Relaxed structures from a DFT study of an O vacancy near the interface of amorphous Al2O3 on amorphous In3GaZn2O8

They can include metastable forms and reference structures, such as a clean host or a free molecule. Learned potentials proposed many of the starting structures, and made any amorphous part.

A reaction's end (Al52Ga10HIn30O157Zn20, charge +1), relaxed in r2SCAN:
270
Lattice="11 0 0 0 11 0 0 0 26.1985" pbc="T T T"
O 7.538 9.479 0.247
O 0.331 10.069 0.21
In 8.233 3.523 0.41
In 2.555 3.753 0.644
O 5.537 7.164 0.613
Zn 6.934 0.242 0.813
Zn 3.596 0.343 0.774
O 9.222 5.188 1.012
Ga 5.729 5.278 1.046
In 3.465 7.461 1.101
In 9.392 9.11 1.085
O 5.98 3.199 1.153
O 1.315 7.733 1.159
O 3.853 5.224 1.417
In 0.089 6.031 1.429
Zn 0.048 2.436 1.627
O 9.182 2.244 1.717
O 3.272 9.678 1.739
O 3.295 2.045 1.91
Zn 1.336 9.715 1.957
O 1.036 3.994 2.275
O 5.85 0.121 2.433
O 9.445 7.497 2.419
O 0.863 0.799 2.556
O 8.854 10.526 2.575
Zn 8.454 5.739 2.716
In 5.333 2.13 2.797
O 6.521 5.641 2.759
O 3.939 7.269 3.167
Zn 4.123 5.197 3.413
Ga 10.33 0.106 3.5
Ga 2.339 1.546 3.463
Zn 8.874 2.742 3.538
O 0.569 6.525 3.633
O 0.244 9.449 3.635
In 4.287 9.465 3.568
O 7.165 1.979 3.943
O 9.441 4.52 4.021
Ga 10.192 7.749 4.131
In 7.266 10.706 4.145
O 4.707 3.535 4.211
O 6.156 8.931 4.205
O 3.547 0.38 4.274
In 0.646 4.448 4.327
Zn 2.317 7.134 4.294
O 10.05 1.51 4.609
In 6.408 6.898 4.574
O 2.656 5.302 4.827
O 1.771 2.586 4.877
O 8.536 7.14 5.025
O 2.964 8.721 5.231
Zn 1.192 9.49 5.367
In 6.328 2.889 5.629
O 8.836 10.165 5.58
O 6.842 5.006 5.691
O 10.844 8.117 5.916
Zn 4.312 0.51 6.042
O 6.343 0.494 5.984
In 8.954 5.026 6.059
In 3.168 3.883 6.159
O 0.102 4.841 6.333
O 5.19 6.977 6.308
In 9.155 1.05 6.465
Zn 1.194 1.574 6.494
O 4.533 2.382 6.615
O 8.16 2.97 6.745
In 8.859 8.425 6.854
O 1.253 10.65 6.854
Zn 0.392 6.581 7.065
In 3.89 8.285 7.144
Zn 5.864 5.496 7.328
O 10.652 1.861 7.562
O 4.289 10.335 7.635
O 2.131 2.849 7.702
O 9.365 6.459 7.662
O 1.788 7.779 7.883
In 6.42 10.775 8.005
O 4.177 4.732 8.081
O 7.182 8.77 8.059
Ga 0.935 9.49 8.211
O 8.344 0.572 8.372
In 4 2.569 8.69
In 7.781 2.783 8.839
O 10.181 9.203 8.823
O 5.942 1.728 8.909
O 6.84 4.827 8.926
In 0.395 3.048 9.031
Zn 8.635 5.626 9.243
O 4.361 8.082 9.282
O 9.472 3.877 9.665
Zn 2.3 7.523 9.813
O 1.797 9.703 9.846
In 3.927 10.166 9.876
O 3.203 1.146 10.039
In 6.562 8.22 9.991
In 9.275 0.064 10.133
In 4.846 5.204 10.053
O 6.044 10.273 10.231
O 1.814 3.724 10.375
O 8.513 7.207 10.434
Ga 10.168 8.063 10.35
O 10.794 1.424 10.455
O 0.551 6.927 10.624
Zn 1.423 0.45 10.681
O 4.646 3.252 10.714
Zn 5.991 1.668 10.919
O 7.975 1.684 10.86
O 3.219 6.313 11.048
O 6.02 6.49 11.184
Ga 2.99 2.684 11.504
O 9.839 9.519 11.543
In 9.362 2.934 11.738
In 1.465 5.304 11.804
O 3.732 9.575 12.012
Zn 7.87 6.336 12.122
O 2.049 1.268 12.347
In 4.473 7.507 12.283
O 10.829 4.121 12.46
O 7.95 4.464 12.582
O 6.258 8.615 12.604
O 5.352 1.283 12.705
Zn 5.536 10.394 12.736
O 2.926 4.035 12.776
Ga 9.909 8.917 13.306
O 9.967 1.492 13.373
O 8.682 7.505 13.522
Ga 0.802 1.427 13.647
In 2.446 9.505 13.633
O 0.628 8.355 13.695
O 3.389 7.571 13.993
O 1.116 5.625 14.091
Ga 5.808 2.147 14.231
H 5.201 3.664 14.218
Al 0.054 4.262 14.18
Al 7.943 4.251 14.303
Zn 3.546 4.333 14.457
In 7.105 8.517 14.519
O 7.585 2.55 14.606
O 1.259 10.929 14.602
O 6.364 10.457 14.656
O 0.975 2.885 14.754
O 9.363 9.888 14.828
Al 0.824 7.095 14.935
O 9.539 4.645 15.024
In 9.076 1.073 15.229
O 7.227 5.583 15.296
O 3.076 9.409 15.709
O 4.023 5.732 15.826
O 10.293 7.259 15.836
Al 3.644 7.646 15.831
O 5.209 1.558 15.937
O 5.623 7.646 15.89
Al 8.89 6.161 16.003
Al 6.121 0.051 16.275
O 2.982 3.529 16.305
O 1.947 6.932 16.26
Al 9.797 8.928 16.296
Al 1.819 10.519 16.287
Al 5.729 5.814 16.352
Al 1.191 2.639 16.542
O 8.131 8.184 16.569
O 10.348 2.103 16.66
Al 2.328 5.22 16.715
O 7.813 0.358 16.797
O 2.038 1.142 16.892
O 0.277 9.725 16.948
Al 4.499 2.838 16.99
O 0.629 4.339 17.032
O 5.706 4.144 17.166
Al 9.759 3.619 17.402
O 5.51 9.804 17.354
O 8.842 5.18 17.492
Al 6.525 8.217 17.459
O 8.017 2.883 17.819
O 6.563 6.37 17.937
O 3.877 7.741 17.852
Al 7.229 4.452 18.091
O 2.591 10.248 18.212
Al 4.095 9.4 18.332
Al 7.887 1.229 18.35
O 4.167 2.026 18.483
O 2.538 5.312 18.458
Al 2.5 1.122 18.742
Al 0.827 9.625 18.686
O 1.395 2.595 18.784
Al 2.708 6.979 18.947
O 6.432 0.605 19.148
Al 1.094 4.393 19.108
O 10.163 3.511 19.184
O 1.315 8.004 19.161
O 6.816 8.539 19.205
O 10.138 9.108 19.276
O 9.31 0.892 19.356
O 0.008 5.766 19.442
O 0.786 0.235 19.545
Al 10.855 1.872 19.543
Al 7.181 6.805 19.683
O 7.468 4.76 19.849
Al 10.64 7.451 19.912
Al 5.044 1.55 19.991
Al 9.402 5.054 19.968
O 8.893 6.824 20.025
O 4.515 9.374 20.124
Al 6.353 9.993 20.279
Al 9.453 10.366 20.267
O 3.309 0.892 20.429
O 3.404 6.802 20.554
O 1.809 4.33 20.903
O 5.897 6.404 20.858
O 5.892 2.847 20.968
O 7.941 10.227 21.06
O 0.414 1.927 21.271
Al 6.098 4.651 21.321
Al 4.8 7.779 21.302
O 5.542 0.376 21.383
Al 0.937 0.213 21.472
O 2.039 9.827 21.532
Al 3.763 10.479 21.495
O 9.808 4.652 21.64
Al 2.914 5.517 21.649
O 0.115 7.444 21.626
O 10.386 10.432 21.736
O 6.149 8.797 21.946
Al 1.341 3.115 22.1
O 4.332 4.587 22.201
Al 6.483 1.686 22.311
Al 1.664 8.174 22.391
Al 0.078 5.776 22.538
O 3.6 8.31 22.578
O 8.144 2.3 22.692
Al 7.522 9.59 22.655
O 7.148 4.868 22.824
O 1.86 6.327 22.808
O 2.733 2.432 23.009
Al 8.783 4.102 22.98
O 0.61 4.069 23.341
O 3.95 10.927 23.3
O 0.994 0.434 23.425
Al 10.415 10.014 23.434
Al 4.114 3.415 23.517
O 8.943 8.915 23.473
O 6.991 0.094 23.56
O 5.556 2.397 23.687
O 9.781 5.899 23.778
Al 2.624 0.877 23.885
O 0.708 8.819 23.861
O 4.958 6.443 24.059
Al 6.507 5.77 24.232
Al 4.1 7.914 24.211
Al 8.525 1.523 24.269
Al 9.202 7.392 24.426
Al 5.379 10.807 24.356
O 9.809 0.334 24.572
O 9.312 3.365 24.604
O 7.506 7.123 24.841
O 5.346 9.101 24.815
Al 0.039 3.861 24.974
O 3.98 3.396 25.3
O 2.775 8.048 25.346
Al 0.505 0.612 25.373
O 2.322 0.625 25.561
Al 5.659 2.592 25.593
O 6.555 4.609 25.57
Al 0.98 8.411 25.626
O 7.434 1.789 25.657
O 5.161 0.769 25.835
O 10.223 7.776 25.805
Al 6.509 8.22 25.831
O 0.432 2.34 25.864
O 0.993 4.963 25.972

A reaction's end (Al52Ga10HIn30O157Zn20, charge +1), relaxed in r2SCAN:
270
Lattice="11 0 0 0 11 0 0 0 26.1985" pbc="T T T"
O 7.54 9.485 0.243
O 0.336 10.071 0.207
In 8.229 3.535 0.415
In 2.558 3.759 0.643
O 5.536 7.168 0.604
Zn 6.942 0.247 0.817
Zn 3.597 0.35 0.778
O 9.224 5.2 1.009
Ga 5.73 5.285 1.045
In 3.467 7.468 1.099
In 9.394 9.114 1.081
O 5.981 3.204 1.15
O 1.317 7.737 1.154
O 3.854 5.231 1.415
In 0.094 6.034 1.428
Zn 0.049 2.446 1.625
O 9.183 2.256 1.716
O 3.273 9.682 1.737
O 3.294 2.052 1.909
Zn 1.338 9.718 1.958
O 1.036 4.005 2.272
O 5.849 0.13 2.431
O 9.449 7.507 2.417
O 0.863 0.808 2.55
O 8.854 10.535 2.566
Zn 8.457 5.751 2.715
In 5.334 2.138 2.796
O 6.524 5.65 2.754
O 3.937 7.275 3.165
Zn 4.123 5.203 3.413
Ga 10.329 0.114 3.494
Ga 2.336 1.555 3.464
Zn 8.873 2.752 3.539
O 0.57 6.533 3.632
O 0.246 9.459 3.634
In 4.283 9.469 3.572
O 7.166 1.989 3.941
O 9.443 4.529 4.017
Ga 10.193 7.758 4.13
In 7.263 10.714 4.141
O 4.709 3.543 4.206
O 6.157 8.935 4.195
O 3.536 0.382 4.272
In 0.647 4.456 4.327
Zn 2.316 7.142 4.296
O 10.053 1.519 4.603
In 6.407 6.904 4.574
O 2.656 5.309 4.824
O 1.77 2.595 4.879
O 8.536 7.148 5.021
O 2.961 8.727 5.235
Zn 1.192 9.502 5.371
In 6.322 2.893 5.631
O 8.831 10.175 5.574
O 6.841 5.013 5.689
O 10.843 8.128 5.915
Zn 4.295 0.521 6.042
O 6.325 0.499 5.967
In 8.953 5.033 6.057
In 3.162 3.903 6.17
O 0.102 4.854 6.329
O 5.188 6.985 6.305
In 9.166 1.061 6.46
Zn 1.195 1.591 6.506
O 4.519 2.393 6.611
O 8.159 2.977 6.736
In 8.857 8.435 6.852
O 1.238 10.663 6.859
Zn 0.389 6.593 7.067
In 3.89 8.289 7.152
Zn 5.866 5.508 7.329
O 10.648 1.888 7.568
O 4.282 10.339 7.627
O 2.127 2.87 7.712
O 9.366 6.47 7.658
O 1.787 7.787 7.889
In 6.42 10.775 7.982
O 4.177 4.747 8.08
O 7.183 8.77 8.06
Ga 0.939 9.501 8.22
O 8.343 0.57 8.35
In 3.997 2.584 8.696
In 7.786 2.796 8.832
O 10.183 9.213 8.832
O 5.945 1.745 8.874
O 6.842 4.837 8.922
In 0.396 3.07 9.044
Zn 8.633 5.642 9.24
O 4.369 8.096 9.293
O 9.471 3.896 9.668
Zn 2.297 7.525 9.819
O 1.797 9.71 9.855
In 3.928 10.176 9.875
O 3.203 1.152 10.028
In 6.573 8.243 10.008
In 9.291 0.074 10.108
In 4.847 5.209 10.058
O 6.05 10.306 10.196
O 1.808 3.76 10.388
O 8.518 7.216 10.441
Ga 10.171 8.076 10.365
O 10.804 1.433 10.452
O 0.553 6.942 10.645
Zn 1.438 0.472 10.681
O 4.637 3.26 10.719
O 7.989 1.69 10.824
Zn 5.993 1.572 10.854
O 3.221 6.323 11.053
O 6.029 6.493 11.185
Ga 2.978 2.736 11.526
O 9.832 9.537 11.545
In 9.351 2.938 11.733
In 1.46 5.328 11.846
O 3.75 9.604 12.017
Zn 7.878 6.329 12.12
In 4.48 7.527 12.265
O 2.051 1.295 12.351
O 10.828 4.09 12.471
O 7.948 4.465 12.617
O 6.276 8.637 12.573
O 5.432 1.289 12.661
O 2.898 4.063 12.829
Zn 5.55 10.418 12.791
Ga 9.896 8.947 13.309
O 9.947 1.502 13.375
O 8.692 7.509 13.522
Ga 0.79 1.444 13.642
In 2.445 9.516 13.618
O 0.617 8.392 13.71
Ga 5.675 2.549 13.962
O 3.408 7.602 13.982
O 1.031 5.665 14.062
Al 0.052 4.253 14.191
Al 7.937 4.245 14.34
Zn 3.896 4.157 14.394
In 7.094 8.474 14.509
O 7.473 2.566 14.636
O 1.257 10.939 14.592
O 6.308 10.383 14.688
O 0.965 2.877 14.774
O 9.345 9.91 14.836
Al 0.803 7.116 14.93
O 9.537 4.603 15.076
In 9.028 1.114 15.213
O 7.247 5.601 15.324
O 3.088 9.431 15.709
O 4.043 5.71 15.797
Al 3.653 7.646 15.81
H 4.067 1.038 15.944
O 10.286 7.272 15.853
O 5.624 7.639 15.9
Al 8.904 6.158 16.03
O 4.964 1.411 16.085
O 1.959 6.935 16.224
O 2.974 3.519 16.33
Al 9.781 8.943 16.295
Al 1.792 10.503 16.271
Al 6.135 10.993 16.285
Al 5.732 5.816 16.354
Al 1.212 2.627 16.558
Al 2.354 5.217 16.644
O 8.125 8.204 16.585
O 10.356 2.074 16.675
O 7.776 0.405 16.792
O 2.131 1.127 16.845
O 0.622 4.337 17.022
O 0.272 9.73 16.951
Al 4.458 2.934 17.095
O 5.725 4.142 17.189
Al 9.778 3.624 17.374
O 5.513 9.783 17.385
O 8.861 5.192 17.524
Al 6.529 8.205 17.475
O 8.026 2.894 17.813
O 3.872 7.73 17.842
O 6.569 6.364 17.948
Al 7.251 4.463 18.106
O 2.593 10.245 18.226
Al 4.088 9.379 18.345
Al 7.876 1.248 18.361
O 2.544 5.303 18.409
O 4.143 2.094 18.565
O 1.389 2.571 18.723
Al 0.828 9.619 18.69
Al 2.505 1.107 18.762
Al 2.705 6.959 18.929
Al 1.097 4.389 19.062
O 1.318 7.995 19.149
O 6.418 0.616 19.152
O 10.177 3.51 19.169
O 6.823 8.531 19.22
O 10.143 9.108 19.282
O 9.302 0.888 19.352
O 0.026 5.764 19.441
O 0.787 0.236 19.531
Al 10.849 1.867 19.52
Al 7.19 6.802 19.698
O 7.478 4.753 19.862
Al 10.645 7.447 19.907
Al 5.039 1.549 20.03
Al 9.417 5.049 19.956
O 8.904 6.818 20.021
O 4.514 9.359 20.129
Al 6.349 9.988 20.286
Al 9.447 10.364 20.268
O 3.3 0.868 20.448
O 3.411 6.789 20.536
O 1.828 4.309 20.869
O 5.903 6.395 20.864
O 5.905 2.837 20.991
O 7.937 10.231 21.062
O 0.424 1.929 21.245
Al 6.106 4.642 21.331
Al 4.804 7.766 21.3
O 5.539 0.364 21.392
Al 0.941 0.216 21.465
O 2.024 9.813 21.521
Al 3.755 10.446 21.51
O 9.814 4.65 21.632
Al 2.918 5.503 21.627
O 0.109 7.445 21.623
O 10.385 10.444 21.733
O 6.152 8.787 21.947
Al 1.347 3.115 22.082
O 4.336 4.583 22.196
Al 6.495 1.67 22.331
Al 1.658 8.17 22.384
Al 0.077 5.776 22.529
O 3.601 8.317 22.567
O 8.154 2.3 22.7
Al 7.52 9.591 22.658
O 7.155 4.868 22.829
O 1.863 6.32 22.783
O 2.736 2.435 23.003
Al 8.79 4.109 22.978
O 0.615 4.068 23.327
O 3.944 10.92 23.305
O 0.999 0.438 23.413
Al 10.42 10.021 23.43
Al 4.118 3.415 23.515
O 8.947 8.921 23.471
O 6.982 0.092 23.557
O 5.558 2.394 23.693
O 9.782 5.901 23.77
Al 2.624 0.883 23.882
O 0.709 8.82 23.856
O 4.963 6.45 24.039
Al 6.509 5.777 24.23
Al 4.101 7.918 24.203
Al 8.553 1.55 24.282
Al 9.206 7.396 24.421
Al 5.376 10.809 24.36
O 9.819 0.341 24.574
O 9.322 3.371 24.605
O 7.508 7.13 24.836
O 5.345 9.102 24.813
Al 0.052 3.864 24.967
O 3.982 3.399 25.298
O 2.775 8.046 25.337
Al 0.511 0.615 25.378
O 2.325 0.628 25.558
Al 5.66 2.591 25.594
O 6.557 4.62 25.571
Al 0.982 8.413 25.622
O 7.441 1.796 25.656
O 5.164 0.771 25.838
O 10.225 7.779 25.801
Al 6.511 8.226 25.828
O 0.439 2.344 25.861
O 0.999 4.969 25.965

A reaction's end (Al52Ga10HIn30O157Zn20, charge +1), relaxed in HSE06:
270
Lattice="11 0 0 0 11 0 0 0 26.1985" pbc="T T T"
O 7.535 9.469 0.245
O 0.328 10.059 0.204
In 8.237 3.526 0.404
O 5.524 7.181 0.595
In 2.581 3.755 0.654
Zn 6.924 0.228 0.8
Zn 3.597 0.34 0.769
O 9.24 5.173 1.023
Ga 5.738 5.304 1.039
O 5.997 3.2 1.138
In 3.462 7.47 1.092
O 1.31 7.709 1.134
In 9.379 9.091 1.078
O 3.868 5.225 1.412
In 0.101 6.008 1.421
Zn 0.059 2.425 1.611
O 9.188 2.262 1.711
O 3.268 9.674 1.745
O 3.303 2.039 1.915
Zn 1.33 9.707 1.946
O 1.048 3.986 2.276
O 5.858 0.138 2.432
O 9.462 7.492 2.406
O 0.866 0.797 2.563
O 8.859 10.501 2.577
Zn 8.463 5.736 2.718
In 5.36 2.137 2.774
O 6.524 5.674 2.751
O 3.916 7.268 3.149
Zn 4.123 5.177 3.409
Ga 10.332 0.092 3.49
Ga 2.348 1.536 3.467
Zn 8.883 2.716 3.541
O 0.571 6.508 3.623
O 0.253 9.443 3.635
In 4.258 9.445 3.579
O 7.166 1.968 3.951
O 9.441 4.503 4.023
Ga 10.202 7.741 4.114
In 7.255 10.702 4.145
O 4.728 3.512 4.186
O 6.134 8.935 4.189
O 3.516 0.344 4.291
In 0.647 4.442 4.318
Zn 2.321 7.104 4.297
O 10.043 1.476 4.615
In 6.415 6.91 4.579
O 2.668 5.271 4.833
O 1.772 2.579 4.875
O 8.531 7.142 5
O 2.951 8.694 5.242
Zn 1.188 9.48 5.382
In 6.323 2.894 5.613
O 8.804 10.168 5.594
O 6.845 5.006 5.686
O 10.823 8.112 5.902
Zn 4.328 0.516 6.039
O 6.343 0.491 5.99
In 8.952 5.01 6.045
In 3.139 3.866 6.181
O 0.096 4.855 6.303
O 5.197 6.987 6.303
In 9.142 1.046 6.469
Zn 1.173 1.573 6.498
O 4.537 2.397 6.612
O 8.134 2.96 6.744
In 8.846 8.412 6.822
O 1.206 10.647 6.865
Zn 0.367 6.587 7.061
In 3.889 8.284 7.14
Zn 5.853 5.486 7.317
O 10.623 1.922 7.531
O 9.338 6.446 7.637
O 4.301 10.325 7.631
O 2.135 2.825 7.721
O 1.773 7.78 7.879
O 7.187 8.772 8.026
In 6.427 10.773 8.004
O 4.172 4.72 8.086
Ga 0.927 9.484 8.224
O 8.345 0.572 8.384
In 4.011 2.555 8.69
In 7.777 2.78 8.834
O 10.182 9.2 8.844
O 5.948 1.72 8.927
O 6.829 4.82 8.923
In 0.382 3.019 9.048
Zn 8.626 5.617 9.234
O 4.352 8.073 9.254
O 9.46 3.861 9.67
Zn 2.279 7.529 9.813
O 1.816 9.7 9.84
In 6.543 8.187 9.92
In 3.939 10.156 9.871
O 3.228 1.135 10.037
In 4.825 5.209 10.047
In 9.27 0.068 10.145
O 6.046 10.216 10.212
O 10.807 1.391 10.429
O 1.784 3.739 10.375
O 8.498 7.203 10.424
Ga 10.147 8.067 10.364
O 0.533 6.936 10.643
Zn 1.452 0.447 10.686
O 4.624 3.266 10.708
Zn 5.991 1.702 10.936
O 7.985 1.692 10.867
O 3.208 6.32 11.045
O 5.994 6.515 11.151
Ga 2.966 2.72 11.5
O 9.814 9.521 11.553
In 9.342 2.951 11.751
In 1.446 5.315 11.807
O 3.717 9.572 12.024
Zn 7.84 6.373 12.132
O 2.042 1.309 12.338
In 4.454 7.51 12.279
O 10.827 4.101 12.462
O 7.948 4.49 12.599
O 5.393 1.268 12.717
O 6.215 8.579 12.676
O 2.921 4.068 12.772
Zn 5.529 10.375 12.759
Ga 9.899 8.931 13.321
O 9.981 1.511 13.394
O 8.665 7.536 13.537
Ga 0.816 1.442 13.657
O 0.618 8.374 13.719
In 2.448 9.482 13.656
O 3.389 7.562 14
O 1.074 5.648 14.057
Ga 5.826 2.127 14.248
H 5.213 3.65 14.228
Al 0.05 4.264 14.179
Al 7.944 4.259 14.314
Zn 3.551 4.313 14.463
O 7.596 2.557 14.608
In 7.09 8.517 14.553
O 1.304 10.945 14.598
O 6.376 10.462 14.683
O 0.987 2.902 14.764
O 9.38 9.912 14.843
Al 0.814 7.096 14.939
O 9.54 4.649 15.031
In 9.083 1.088 15.238
O 7.233 5.583 15.316
O 3.07 9.392 15.723
O 4.029 5.726 15.838
O 10.284 7.265 15.844
Al 3.638 7.631 15.837
O 5.622 7.638 15.912
O 5.225 1.559 15.954
Al 8.896 6.155 16.011
Al 6.137 0.054 16.3
O 2.993 3.526 16.315
O 1.943 6.907 16.252
Al 9.797 8.936 16.297
Al 1.825 10.52 16.292
Al 5.732 5.814 16.369
Al 1.192 2.643 16.553
O 8.128 8.205 16.575
O 10.35 2.116 16.658
Al 2.341 5.212 16.731
O 7.825 0.379 16.805
O 2.034 1.143 16.901
O 0.283 9.726 16.949
Al 4.51 2.84 17.002
O 0.641 4.338 17.046
O 5.714 4.146 17.181
Al 9.768 3.621 17.416
O 5.516 9.801 17.365
O 8.855 5.182 17.501
Al 6.527 8.212 17.471
O 8.029 2.893 17.835
O 6.576 6.367 17.945
O 3.869 7.737 17.857
Al 7.24 4.46 18.099
O 2.594 10.252 18.212
Al 4.093 9.396 18.329
Al 7.897 1.24 18.36
O 4.171 2.027 18.49
O 2.54 5.313 18.471
Al 2.506 1.123 18.745
Al 0.831 9.627 18.686
O 1.4 2.594 18.79
Al 2.707 6.979 18.956
O 6.439 0.612 19.145
Al 1.093 4.393 19.112
O 10.178 3.515 19.193
O 1.318 8.007 19.164
O 6.81 8.529 19.213
O 10.146 9.111 19.277
O 9.321 0.898 19.357
O 0.014 5.77 19.447
O 0.791 0.234 19.548
Al 10.866 1.873 19.549
Al 7.186 6.8 19.692
O 7.474 4.767 19.855
Al 10.645 7.454 19.913
Al 5.051 1.55 19.994
Al 9.408 5.062 19.968
O 8.899 6.827 20.021
O 4.514 9.376 20.119
Al 6.353 9.993 20.276
Al 9.463 10.371 20.262
O 3.317 0.891 20.426
O 3.412 6.8 20.557
O 1.813 4.333 20.909
O 5.902 6.403 20.868
O 5.895 2.849 20.974
O 7.947 10.227 21.043
O 0.428 1.925 21.272
Al 6.102 4.651 21.333
Al 4.805 7.781 21.299
O 5.549 0.379 21.376
Al 0.941 0.212 21.472
O 2.043 9.829 21.534
Al 3.766 10.478 21.487
O 9.812 4.656 21.637
O 0.12 7.445 21.624
Al 2.918 5.519 21.654
O 10.389 10.438 21.732
O 6.149 8.808 21.932
Al 1.345 3.12 22.101
O 4.332 4.587 22.213
Al 6.492 1.689 22.314
Al 1.665 8.176 22.387
Al 0.079 5.779 22.53
O 3.601 8.311 22.572
Al 7.522 9.603 22.639
O 8.146 2.317 22.698
O 7.149 4.872 22.833
O 1.858 6.33 22.804
O 2.729 2.438 23.02
Al 8.794 4.131 22.99
O 0.607 4.073 23.338
O 3.952 10.935 23.286
O 0.997 0.431 23.42
Al 10.411 10.012 23.425
O 6.989 0.099 23.542
Al 4.119 3.409 23.521
O 8.938 8.921 23.455
O 5.556 2.39 23.689
O 9.766 5.905 23.756
Al 2.624 0.874 23.878
O 0.703 8.82 23.854
O 4.964 6.461 24.054
Al 6.505 5.781 24.233
Al 4.099 7.925 24.206
Al 8.546 1.548 24.266
Al 5.382 10.82 24.335
Al 9.198 7.401 24.406
O 9.812 0.336 24.557
O 9.324 3.371 24.606
O 7.505 7.137 24.827
O 5.344 9.115 24.8
Al 0.059 3.833 24.972
O 3.992 3.391 25.303
O 2.775 8.055 25.341
Al 0.51 0.593 25.357
O 2.325 0.607 25.549
O 7.442 1.798 25.643
Al 5.667 2.582 25.59
O 6.57 4.641 25.584
Al 0.973 8.409 25.617
O 5.17 0.764 25.827
O 10.213 7.786 25.785
Al 6.5 8.227 25.81
O 0.431 2.312 25.852
O 1.007 4.924 25.979
